Relaxed structures: amorphous SiO2/HfO2 with an oxide layer of 75% Gd and 25% Ta

Each slab has the added oxide between SiO2 below and HfO2 above. Learned potentials melted, quenched and relaxed it. DFT then relaxed only its middle, for up to 12 steps.

A slab (Gd6Hf24O110Si24Ta2), relaxed in r2SCAN:
166
Lattice="10.5 0 0 0 10.5 0 0 0 30" pbc="T T F"
O 8.393 4.509 5.438
O 8.244 7.063 5.428
O 7.973 9.884 5.513
O 0.347 5.81 5.649
O 7.394 2.097 5.78
O 5.726 4.216 5.913
O 3.001 4.612 5.942
Si 9.213 5.822 5.965
O 9.852 1.128 6.117
Si 7.237 3.66 6.217
Si 8.248 0.815 6.289
Si 8.273 8.459 6.27
O 0.649 3.451 6.36
O 4.195 2.248 6.55
Si 1.443 4.853 6.453
Si 4.308 3.884 6.637
O 9.821 8.393 6.706
Si 0.405 1.994 6.997
O 1.873 1.411 7.247
O 1.326 9.439 7.516
Si 3.43 1.327 7.637
O 9.158 5.789 7.591
O 7.431 8.527 7.685
O 3.8 10.243 7.742
O 7.784 0.582 7.843
O 7.485 3.846 7.83
O 1.698 5.361 7.983
Si 0.031 8.687 8.109
O 4.382 4.26 8.241
O 3.086 7.684 8.304
O 10.147 2.132 8.392
Si 2.68 9.255 8.364
Si 8.338 4.94 8.688
Si 7.905 9.722 8.724
Si 1.965 6.646 8.922
O 0.535 7.417 8.979
O 3.798 1.893 9.109
O 9.495 9.501 9.053
Si 4.282 3.348 9.615
O 9.385 4.194 9.682
O 7.448 5.781 9.724
Si 9.79 2.652 9.851
O 2.422 9.667 9.902
O 7.156 10.027 10.136
O 8.613 1.708 10.364
O 2.302 6.288 10.423
O 5.615 3.143 10.498
O 3.236 3.976 10.678
O 0.468 2.601 10.96
Si 7.819 0.592 11.201
Si 7.458 5.805 11.374
O 4.024 8.238 11.409
Si 2.668 9.15 11.426
Si 2.709 5.231 11.537
O 6.07 6.591 11.659
Si 6.22 3.062 12.014
O 7.314 4.28 12.017
O 8.703 6.588 11.982
O 1.357 8.448 11.984
O 6.889 1.543 12.168
O 8.782 10.267 12.199
Si 4.761 7.167 12.34
O 3.119 10.434 12.316
Si 0.935 3.162 12.395
O 1.398 4.746 12.403
O 3.735 5.906 12.58
O 2.279 2.372 12.812
Gd 9.876 8.227 12.752
O 5.212 3.154 13.274
Si 2.389 0.853 13.403
O 10.332 3.088 13.571
O 0.953 0.284 13.827
O 5.173 7.84 13.753
Gd 9.452 0.947 13.95
O 0.052 7.076 14.511
O 3.329 1.087 14.711
O 9.124 9.429 14.924
Hf 4.266 3.017 15.033
Gd 0.51 4.958 14.952
O 2.803 4.33 15.295
Si 4.876 8.027 15.319
O 3.315 7.964 15.742
O 8.337 1.611 15.839
O 8.78 4.559 15.869
O 5.332 9.477 15.872
O 5.672 4.002 16.134
O 5.566 6.764 16.132
Hf 10.123 8.114 16.168
O 8.361 7.17 16.429
O 0.415 3.186 16.595
Gd 7.333 10.041 16.577
Gd 3.219 10.328 16.623
O 4.372 1.898 16.788
Hf 7.184 5.675 16.805
Gd 3.419 5.936 16.768
O 1.058 9.585 16.849
Ta 9.002 2.968 16.919
O 0.881 6.334 16.901
O 9.03 9.443 17.649
O 7.545 3.77 17.949
Hf 5.5 2.909 18.059
O 6.716 1.106 18.153
O 1.913 1.296 18.211
O 9.798 1.717 18.391
O 4.786 4.788 18.411
Hf 0.143 10.239 18.488
Ta 1.033 2.989 18.567
O 2.126 4.604 18.582
O 6.69 8.645 18.649
O 3.613 7.187 18.659
O 9.96 4.243 18.788
O 7.632 6.146 18.767
O 10.486 8.063 18.837
Hf 0.615 6.182 18.928
O 3.756 10.023 18.993
O 4.16 2.429 19.543
Hf 8.519 7.985 19.628
Hf 4.984 8.456 19.588
Hf 8.208 4.584 19.905
Hf 3.698 5.526 19.905
Hf 7.3 0.838 19.998
Hf 2.962 0.994 20.059
O 6.889 2.928 20.149
O 8.898 10.119 20.128
O 1.176 10.318 20.249
O 9.611 6.194 20.296
O 1.27 2.64 20.413
O 5.288 6.593 20.401
O 1.878 6.525 20.465
O 5.881 10.046 20.674
O 7.476 7.47 21.313
O 9.829 8.316 21.591
O 9.181 4.1 21.691
O 4.133 4.719 21.86
Hf 0.058 10.249 21.934
O 4.151 1.34 22.02
O 6.764 1.338 21.969
O 9.471 1.442 21.998
O 6.662 4.784 21.979
O 4.201 8.189 21.985
O 1.379 4.812 22.203
Hf 0.71 6.808 22.186
Hf 5.641 3.066 22.356
Hf 5.747 6.599 22.386
O 1.451 1.153 22.528
Hf 0.309 3.01 22.463
O 1.473 8.757 22.733
Hf 5.548 10.278 22.699
Hf 8.322 8.021 23.058
O 6.346 8.547 23.188
Hf 8.233 4.713 23.381
O 9.626 6.445 23.393
Hf 8.101 1.399 23.534
Hf 2.927 4.815 23.506
O 9.061 9.92 23.496
Hf 3.167 8.162 23.643
Hf 3.026 1.535 23.667
O 4.274 3.136 23.896
O 6.995 3.151 23.864
O 4.352 6.427 23.905
O 7.196 6.386 23.883
O 1.897 6.57 23.947
O 9.47 3.069 24.016
O 1.796 3.145 24.068
O 3.728 10.116 24.091
O 6.485 0.456 24.274

A slab (Gd6Hf24O110Si24Ta2), relaxed in r2SCAN:
166
Lattice="10.5 0 0 0 10.5 0 0 0 29" pbc="T T F"
O 4.413 2.258 5.043
O 3.94 5.146 5.094
O 2.058 3.404 5.232
O 4.41 7.723 5.348
O 5.436 10.142 5.435
O 2.868 0.084 5.504
O 1.858 6.798 5.503
Si 3.628 3.621 5.577
O 9.622 7.086 5.552
O 0.536 1.276 5.741
O 7.02 7.79 5.709
Si 4.308 0.776 5.792
Si 3.434 6.524 5.83
O 0.703 9.109 5.922
Si 5.616 8.594 5.999
O 10.113 3.799 6.073
Si 0.883 2.815 6.162
O 7.891 5.193 6.182
Si 0.564 7.515 6.179
Si 1.424 10.497 6.241
Si 8.194 6.815 6.303
Si 8.693 3.921 6.846
O 8.135 2.381 6.894
O 3.928 3.719 7.166
O 4.317 1.161 7.384
O 3.536 6.479 7.439
O 5.439 8.671 7.615
O 1.507 2.741 7.678
O 0.491 7.145 7.776
O 1.609 0.13 7.863
O 6.822 0.281 7.912
O 8.406 7.182 7.883
Si 4.563 2.6 8.121
Si 7.302 1.797 8.178
O 6.127 2.892 8.219
O 8.848 4.271 8.407
Si 1.221 1.483 8.665
O 10.109 1.506 8.808
Si 9.74 7.282 8.822
Si 6.03 9.64 8.766
Si 3.757 6.475 9.008
O 5.341 6.227 9.361
O 3.985 2.766 9.603
O 9.903 8.694 9.582
O 7.796 1.79 9.729
O 2.981 5.207 9.674
O 3.113 7.762 9.748
O 4.868 10.44 9.711
O 9.798 6.059 9.939
O 6.917 8.887 9.857
Si 8.963 4.652 9.954
O 1.766 1.518 10.16
Si 9.323 1.704 10.197
Si 3.634 4.034 10.538
O 7.486 4.972 10.52
O 9.614 3.297 10.739
Si 6.062 5.695 10.719
O 9.661 0.381 11.092
Si 10.265 9.315 11.052
O 1.387 9.186 11.231
Si 4.62 0.007 11.323
O 5.01 4.524 11.294
Si 2.713 8.23 11.254
Si 2.158 1.956 11.685
O 2.622 3.533 11.676
O 3.962 9.104 11.811
O 3.612 1.188 11.931
O 6.098 6.787 11.886
Gd 7.281 8.763 12.011
O 5.986 0.213 12.164
O 9.505 8.484 12.185
O 2.588 7.004 12.311
O 0.899 1.884 12.647
O 7.911 2.589 12.942
Hf 9.781 3.043 13.244
O 10.175 4.916 13.226
Gd 5.851 2.305 13.289
Gd 4.516 6.213 13.561
Gd 0.876 6.559 13.749
O 4.932 4.149 14.138
O 7.225 8.011 14.101
O 2.729 5.779 14.95
O 9.742 2.72 15.149
O 4.857 1.482 15.162
O 4.79 7.694 15.193
O 2.003 2.238 15.486
O 0.755 7.772 15.566
Gd 3.644 3.661 15.824
Ta 6.649 8.008 15.809
O 0.017 0.104 16.143
Si 4.699 0.395 16.338
Ta 0.432 1.947 16.384
O 7.028 6.295 16.407
Gd 2.921 7.471 16.478
O 8.183 9.051 16.509
O 3.405 9.884 16.475
O 6.022 9.983 16.582
Hf 10.173 8.81 16.881
O 0.617 3.576 17.543
O 5.116 3.794 17.488
O 4.47 1.188 17.781
O 8.591 1.631 17.806
O 4.897 6.683 17.838
O 9.281 7.03 17.812
O 1.581 6.232 18.001
O 1.399 1.288 18.08
O 8.394 4.431 18.108
Hf 6.471 5.123 18.071
O 1.336 8.916 18.13
Hf 7.553 10.471 18.148
Hf 10.254 5.253 18.308
Hf 2.796 10.462 18.393
O 9.178 9.472 18.829
O 6.68 8.822 19.125
O 3.467 8.821 19.329
Hf 4.784 2.602 19.361
O 3.109 3.554 19.396
Hf 8.457 2.723 19.489
Hf 5.05 7.634 19.539
Hf 8.473 7.757 19.51
Hf 1.27 2.683 19.568
O 6.519 3.666 19.605
Hf 1.758 7.463 19.552
O 6.93 1.095 19.787
O 6.817 6.384 19.825
O 10.244 4.011 19.886
O 3.275 1.063 20.011
O 10.319 6.671 20.007
O 10.194 1.448 20.076
O 3.361 6.44 20.087
O 1.526 2.386 21.62
O 5.027 2.384 21.618
O 8.528 2.384 21.618
O 1.526 7.637 21.627
O 5.026 7.635 21.622
O 8.531 7.634 21.625
O 1.529 5.111 21.82
O 5.027 5.11 21.818
O 8.53 5.109 21.818
O 1.529 10.359 21.817
O 5.029 10.358 21.815
O 8.533 10.357 21.817
Hf 3.279 0.974 22.103
Hf 6.781 0.972 22.102
Hf 10.28 0.974 22.104
Hf 3.278 6.225 22.11
Hf 6.78 6.223 22.109
Hf 10.279 6.225 22.111
Hf 1.528 3.637 23.206
Hf 5.028 3.635 23.203
Hf 8.529 3.635 23.204
Hf 1.529 8.89 23.21
Hf 5.029 8.888 23.206
Hf 8.531 8.887 23.208
O 3.281 2.343 23.573
O 6.779 2.343 23.572
O 10.276 2.341 23.576
O 3.277 4.783 23.633
O 6.779 4.783 23.631
O 10.279 4.782 23.634
O 3.284 7.594 23.582
O 6.776 7.595 23.577
O 10.277 7.592 23.586
O 3.278 10.036 23.63
O 6.78 10.035 23.629
O 10.281 10.034 23.633

A slab (Gd6Hf24O110Si24Ta2), relaxed in r2SCAN:
166
Lattice="10.5 0 0 0 10.5 0 0 0 29" pbc="T T F"
O 0.461 9.756 5.01
O 0.655 1.933 5.115
O 9.621 7.134 5.205
O 3.019 0.403 5.442
O 9.746 4.379 5.509
Si 1.363 0.512 5.619
Si 9.87 8.713 5.703
O 8.379 9.39 5.693
Si 10.28 2.947 6.1
O 5.738 10.232 6.122
Si 9.252 5.818 6.152
Si 4.124 10.233 6.5
O 8.962 2.128 6.638
O 7.651 5.815 6.558
O 4.944 6.432 6.636
O 3.642 8.702 6.56
Si 7.14 9.61 6.75
O 2.16 6.698 7.099
O 1.25 0.537 7.235
O 0.056 8.493 7.156
Si 3.674 7.267 7.271
O 0.745 3.134 7.415
Si 6.43 6.566 7.351
O 6.796 8.162 7.414
O 10.139 5.967 7.509
Si 0.728 7.141 7.751
O 7.773 0.113 7.864
O 4.055 0.388 7.993
Si 8.644 1.46 8.09
Si 0.999 1.764 8.272
O 10.057 1.312 8.881
O 6.143 5.999 8.872
O 3.961 7.389 8.866
O 7.769 2.449 9.05
O 2.196 1.85 9.306
O 1.037 7.42 9.286
Si 3.456 0.822 9.423
Si 5.086 6.762 9.901
O 4.555 1.719 10.19
O 3.021 10.024 10.268
Si 8.027 2.846 10.586
O 8.502 4.383 10.724
Si 0.426 7.633 10.747
O 5.955 7.829 10.813
O 9.593 8.493 10.869
O 4.307 5.839 10.984
O 9.147 1.828 11.217
O 6.09 10.372 11.2
O 0.038 6.111 11.26
Si 5.518 1.381 11.414
O 6.695 2.523 11.479
O 1.588 8.299 11.682
Si 2.692 9.49 11.792
Si 9.351 5.208 11.851
Si 5.642 8.977 11.948
O 3.335 3.718 12.251
O 4.092 8.814 12.333
Si 3.819 5.22 12.406
Si 9.598 1.45 12.68
O 2.325 0.176 12.765
Gd 8.679 8.391 12.792
O 4.881 1.399 12.895
O 8.372 6.111 12.852
O 9.845 4.156 12.965
O 2.551 6.018 13.13
O 6.599 8.948 13.288
O 9.593 10.419 13.341
O 0.482 1.926 13.368
O 4.996 5.479 13.534
Gd 2.775 2.148 13.571
O 8.496 1.98 13.846
Gd 6.332 2.05 14.38
Si 1.695 5.756 14.442
O 0.179 6.301 14.368
Hf 8.877 4.929 14.554
O 6.974 4.31 14.783
Si 5.362 4.749 14.946
O 4.611 3.3 14.986
O 1.728 4.182 14.97
Hf 9.981 1.215 15.12
O 8.62 8.272 15.076
O 9.823 3.251 15.632
O 5.134 8.345 15.655
Hf 6.976 9.215 15.683
O 6.064 0.444 15.787
O 2.271 6.535 15.787
O 1.373 1.785 15.903
O 1.957 9.118 16.029
Si 0.893 3.351 16.106
Gd 10.457 7.74 16.141
O 8.785 0.18 16.265
O 5.164 5.641 16.27
O 9.085 5.811 16.362
Ta 3.47 8.027 16.387
O 0.884 3.953 17.596
O 3.771 9.351 17.801
O 7.241 9.354 17.771
Gd 1.877 0.246 17.902
O 10.323 9.293 17.902
O 3.596 1.651 18.047
O 7.105 4.287 18.036
Gd 5.412 0.411 18.093
O 10.383 1.418 18.071
O 3.51 6.935 18.056
O 7.378 1.514 18.167
O 3.629 4.404 18.208
O 0.235 6.651 18.177
O 7.061 6.799 18.156
Hf 5.423 5.435 18.315
Hf 8.682 5.582 18.287
Ta 8.849 0.219 18.352
Hf 1.977 5.457 18.557
O 9.103 4.009 19.515
Hf 0.215 2.755 19.631
Hf 3.663 2.879 19.611
Hf 7.173 2.918 19.61
Hf 0.133 8.146 19.618
Hf 7.065 8.186 19.608
O 1.867 9.233 19.609
Hf 3.668 8.255 19.675
O 5.441 4.037 19.827
O 5.404 9.315 19.774
O 8.789 9.387 19.819
O 1.857 1.53 20.031
O 5.428 1.602 20.047
O 1.799 4.074 19.953
O 5.299 6.774 20.012
O 8.875 6.817 20.013
O 8.94 1.486 20.091
O 1.927 6.78 20.113
O 0.138 2.687 21.719
O 3.635 2.688 21.716
O 7.136 2.689 21.717
O 0.14 7.94 21.713
O 3.638 7.938 21.715
O 7.14 7.94 21.714
O 0.137 0.16 21.913
O 3.637 0.161 21.91
O 7.139 0.163 21.911
O 0.134 5.411 21.913
O 3.638 5.412 21.912
O 7.135 5.411 21.912
Hf 1.887 1.275 22.201
Hf 5.388 1.276 22.199
Hf 8.889 1.276 22.202
Hf 1.886 6.525 22.197
Hf 5.387 6.527 22.198
Hf 8.885 6.525 22.199
Hf 0.136 3.939 23.303
Hf 3.636 3.939 23.301
Hf 7.134 3.939 23.301
Hf 0.137 9.187 23.3
Hf 3.637 9.189 23.299
Hf 7.138 9.19 23.299
O 1.887 2.643 23.674
O 5.386 2.643 23.671
O 8.888 2.644 23.674
O 1.886 5.085 23.724
O 5.386 5.085 23.726
O 8.883 5.085 23.727
O 1.886 7.893 23.668
O 5.389 7.895 23.669
O 8.887 7.894 23.67
O 1.888 10.335 23.727
O 5.386 10.335 23.723
O 8.886 10.336 23.728

A slab (Gd6Hf24O110Si24Ta2), relaxed in r2SCAN:
166
Lattice="10.5 0 0 0 10.5 0 0 0 30" pbc="T T F"
O 3.448 8.718 5.497
O 6.03 9.548 5.626
O 0.634 7.739 5.651
O 8.596 8.468 5.985
O 4.009 0.845 6.093
Si 2.166 7.961 6.223
Si 4.506 9.771 6.208
O 7.993 0.663 6.258
O 9.42 3.087 6.377
O 2.666 6.396 6.449
Si 7.485 9.611 6.399
O 9.349 5.873 6.468
Si 9.773 7.464 6.541
O 10.472 0.589 6.643
O 3.148 3.468 6.56
Si 9.185 1.55 6.936
Si 3.411 1.947 7.155
Si 9.834 4.478 7.182
Si 2.521 4.906 7.157
O 0.948 4.583 7.331
O 1.863 9.152 7.337
Si 1.078 0.036 7.698
O 2.069 1.305 7.814
O 4.611 9.432 7.806
O 7.209 9.273 7.962
O 10.144 7.732 8.118
O 8.902 1.745 8.536
O 4.399 2.02 8.453
O 3.348 5.159 8.514
O 9.188 4.302 8.67
Si 5.838 8.989 8.76
O 0.243 10.16 9.038
O 5.655 7.423 9.149
Si 10.358 8.632 9.428
Si 8.962 2.986 9.597
O 6.26 9.874 10.027
Si 3.886 1.925 10.072
Si 3.4 5.024 10.157
O 1.117 7.982 10.227
O 9.019 8.451 10.305
O 2.435 1.267 10.531
O 3.757 3.486 10.496
O 10.138 2.435 10.582
O 7.788 3.395 10.643
O 1.974 5.541 10.821
Si 5.593 7.131 10.752
O 4.576 5.893 10.877
O 4.759 0.951 11.098
O 7.129 6.826 11.2
Si 1.082 6.809 11.342
Si 5.494 10.027 11.423
Si 8.624 7.411 11.505
O 4.924 8.448 11.547
O 9.985 6.457 11.627
O 8.838 0.357 11.897
Si 9.799 1.663 11.967
Si 2.216 1.059 12.143
Si 7.697 3.613 12.294
O 0.681 1.209 12.598
O 2.564 10.036 12.641
O 1.71 7.449 12.702
O 6.436 10.179 12.735
O 6.339 2.942 12.773
O 8.451 8.372 12.805
O 2.995 2.245 12.926
O 9.037 2.733 12.916
O 8.048 4.994 13.026
Si 8.046 9.94 12.977
Si 1.883 8.845 13.553
O 3.708 4.713 13.831
Si 2.771 3.404 14.069
O 0.505 9.292 14.275
O 1.218 3.631 14.439
O 8.291 10.284 14.535
Gd 9.606 4.435 14.629
Gd 5.639 3.369 14.716
O 2.944 8.461 14.725
Gd 4.174 6.583 15.021
O 6.017 7.796 15.142
O 3.448 2.762 15.418
O 7.965 3.321 15.54
O 5.892 5.331 15.77
O 8.718 6.041 15.805
Hf 9.773 9.55 15.842
O 6.238 1.547 15.884
Gd 6.308 9.845 15.966
Ta 7.151 6.716 16.358
Gd 1.558 2.462 16.635
O 8.047 8.499 16.571
O 0.663 0.358 16.707
O 4.296 0.023 16.788
O 0.254 8.098 16.818
Gd 2.535 9.203 16.833
O 10.451 3.957 16.907
Ta 7.66 2.182 16.966
O 8.723 0.621 17.148
O 3.945 7.349 17.159
O 3.063 2.052 18.284
O 6.516 6.451 18.262
O 6.232 2.004 18.422
O 8.192 3.432 18.353
O 6.203 9.479 18.496
O 1.087 5.871 18.636
Hf 4.578 0.786 18.658
Hf 10.444 7.604 18.735
O 1.161 9.405 18.738
O 0.496 2.342 18.844
Hf 4.961 7.77 18.835
Hf 10.222 0.428 18.895
Hf 10.065 4.32 18.862
O 3.726 9.394 18.881
O 9.038 6.191 19.046
O 9.128 9.09 19.317
O 8.555 0.952 19.947
Hf 2.194 2.457 20.127
O 3.293 4.117 20.054
Hf 7.368 9.678 20.136
Hf 7.311 2.597 20.152
Hf 7.375 5.746 20.165
O 3.551 7.319 20.187
Hf 2.272 5.746 20.251
Hf 2.345 9.437 20.321
O 3.365 0.772 20.42
O 8.644 4.16 20.534
O 0.827 0.533 20.647
O 6.085 0.717 20.636
O 0.812 4.19 20.639
O 6.104 4.244 20.587
O 0.913 7.683 20.632
O 6.399 7.71 20.562
O 2.015 2.442 22.289
O 7.265 2.432 22.29
O 2.018 5.93 22.284
O 7.267 5.934 22.287
O 2.017 9.433 22.288
O 7.268 9.428 22.289
O 4.74 2.431 22.483
O 9.988 2.437 22.48
O 4.742 5.931 22.48
O 9.991 5.934 22.477
O 4.742 9.431 22.48
O 9.993 9.437 22.482
Hf 0.606 0.687 22.773
Hf 5.856 0.681 22.773
Hf 0.608 4.185 22.77
Hf 5.857 4.183 22.772
Hf 0.608 7.683 22.768
Hf 5.86 7.681 22.773
Hf 3.271 2.433 23.871
Hf 8.522 2.434 23.873
Hf 3.272 5.931 23.868
Hf 8.525 5.932 23.87
Hf 3.273 9.43 23.87
Hf 8.523 9.431 23.872
O 1.979 0.689 24.242
O 7.228 0.682 24.243
O 1.98 4.189 24.246
O 7.231 4.186 24.243
O 1.981 7.682 24.24
O 7.232 7.683 24.246
O 4.419 0.68 24.295
O 9.669 0.685 24.298
O 4.422 4.182 24.296
O 9.672 4.184 24.296
O 4.421 7.681 24.297
O 9.673 7.682 24.293

A slab (Gd6Hf24O110Si24Ta2), relaxed in r2SCAN:
166
Lattice="10.5 0 0 0 10.5 0 0 0 29" pbc="T T F"
O 0.962 0.732 5.106
O 6.463 9.793 5.053
O 8.982 10.395 5.114
O 3.79 0.089 5.334
O 8.366 7.775 5.291
O 9.45 2.54 5.354
O 7.145 3.904 5.434
Si 7.912 9.303 5.632
Si 9.97 1.032 5.714
O 9.337 5.275 5.664
O 4.889 5.607 5.737
O 4.597 8.189 5.781
Si 5.062 9.721 5.891
Si 2.286 0.317 5.97
O 4.737 3.018 5.977
Si 8.681 3.822 6.002
Si 5.747 4.28 6.168
Si 9.066 6.73 6.346
Si 4.341 6.861 6.642
O 0.046 7.358 6.676
O 1.889 9.407 6.682
O 2.49 1.681 6.844
O 2.732 6.909 6.987
Si 3.699 2.698 7.167
Si 1.471 7.931 7.239
O 9.979 0.842 7.33
O 7.829 9.237 7.265
O 5.452 10.163 7.43
O 8.748 3.639 7.621
O 8.011 6.479 7.605
O 3.157 4.156 7.707
O 6.177 4.528 7.719
O 5.326 6.929 7.951
O 0.675 4.201 8.345
Si 6.609 5.971 8.326
Si 6.807 9.943 8.32
O 4.516 2.015 8.385
O 1.106 7.928 8.782
Si 9.536 0.758 8.872
Si 9.734 3.72 8.878
O 7.913 0.515 8.96
Si 2.194 4.409 9.011
O 9.798 2.232 9.585
O 6.201 9.17 9.601
O 0.061 10.325 9.711
O 2.247 5.857 9.812
Si 3.73 1.875 9.872
O 6.79 5.974 9.89
O 2.731 0.556 10.003
O 2.702 3.189 10.001
O 9.252 4.696 10.031
Si 1.36 7.245 10.207
Si 1.433 10.269 10.692
O 4.918 1.857 10.973
O 0.112 6.633 11.034
O 1.779 8.66 10.967
Si 6.049 9.16 11.22
Si 6.861 6.315 11.445
Si 9.673 5.378 11.458
O 6.937 7.904 11.731
O 6.655 0.02 11.796
O 7.567 2.424 11.771
O 4.537 8.927 11.782
O 0.975 0.616 12.002
Si 6.207 1.59 11.993
Gd 9.666 2.058 12.141
O 5.55 5.669 12.122
O 8.216 5.738 12.083
O 10.259 4.194 12.4
Si 4.016 8.791 13.341
O 9.657 9.386 13.265
O 5.736 1.757 13.527
Si 5.046 5.835 13.651
O 10.009 6.585 13.72
O 2.548 9.233 13.696
O 4.288 7.251 13.849
O 4.115 4.605 14.099
O 5.011 9.741 14.213
O 10.149 2.058 14.337
Gd 0.864 10.402 14.256
Ta 9.21 8.059 14.449
O 6.374 5.686 14.616
Gd 9.646 4.624 14.686
O 7.278 8.338 14.877
Gd 5.9 3.213 15.035
O 8.138 0.272 15.164
Ta 6.331 10.21 15.438
O 8.081 3.237 15.646
O 10.397 8.684 15.749
Gd 2.983 4.867 15.992
O 8.585 6.347 16.01
Hf 9.15 1.624 16.119
O 0.778 4.973 16.089
Hf 6.709 6.943 16.239
O 5.861 1.218 16.391
O 4.19 3.106 16.422
O 0.441 0.595 16.477
O 4.827 6.081 16.662
O 5.899 9.013 16.902
Gd 10.213 6.161 17.704
Hf 10.46 9.555 17.715
O 1.26 7.94 17.878
O 8.805 0.585 17.952
O 9.055 4.326 18.131
O 9.026 8.149 18.095
O 3.479 0.82 18.212
Hf 4.629 2.566 18.286
O 3.31 4.494 18.27
O 6.699 6.72 18.444
O 3.965 7.893 18.52
Hf 4.822 5.949 18.63
Hf 4.865 9.781 18.621
O 5.95 4.13 18.87
O 5.949 1.2 19.01
O 1.083 9.867 19.415
O 1.129 2.62 19.534
Hf 7.876 4.324 19.583
O 1.126 6.024 19.592
Hf 2.251 7.87 19.603
Hf 7.772 0.705 19.685
Hf 7.888 7.923 19.7
O 6.47 9.36 19.674
Hf 2.198 0.973 19.795
Hf 2.094 4.315 19.857
O 8.511 2.53 20.211
O 3.633 2.641 20.181
O 8.703 6.105 20.219
O 3.56 9.674 20.242
O 3.615 6.079 20.28
O 8.92 9.614 20.286
O 2.374 0.849 21.87
O 7.627 0.854 21.856
O 2.375 4.338 21.877
O 7.627 4.35 21.856
O 2.377 7.836 21.869
O 7.629 7.848 21.853
O 4.901 7.847 22.049
O 4.897 0.85 22.053
O 10.152 0.851 22.065
O 4.899 4.348 22.059
O 10.152 4.349 22.068
O 10.155 7.851 22.06
Hf 9.036 2.601 22.348
Hf 9.038 6.101 22.344
Hf 3.784 9.597 22.347
Hf 9.039 9.6 22.345
Hf 3.78 2.598 22.355
Hf 3.782 6.096 22.354
Hf 6.368 0.851 23.438
Hf 6.371 4.351 23.441
Hf 6.37 7.85 23.436
Hf 1.119 0.846 23.456
Hf 1.117 4.345 23.461
Hf 1.119 7.846 23.454
O 2.411 2.591 23.834
O 7.658 2.604 23.813
O 2.41 6.095 23.829
O 7.659 6.104 23.808
O 2.411 9.592 23.817
O 7.658 9.601 23.805
O 5.219 2.6 23.875
O 10.467 2.598 23.885
O 5.22 6.104 23.875
O 10.467 6.101 23.881
O 5.219 9.6 23.868
O 10.468 9.598 23.882
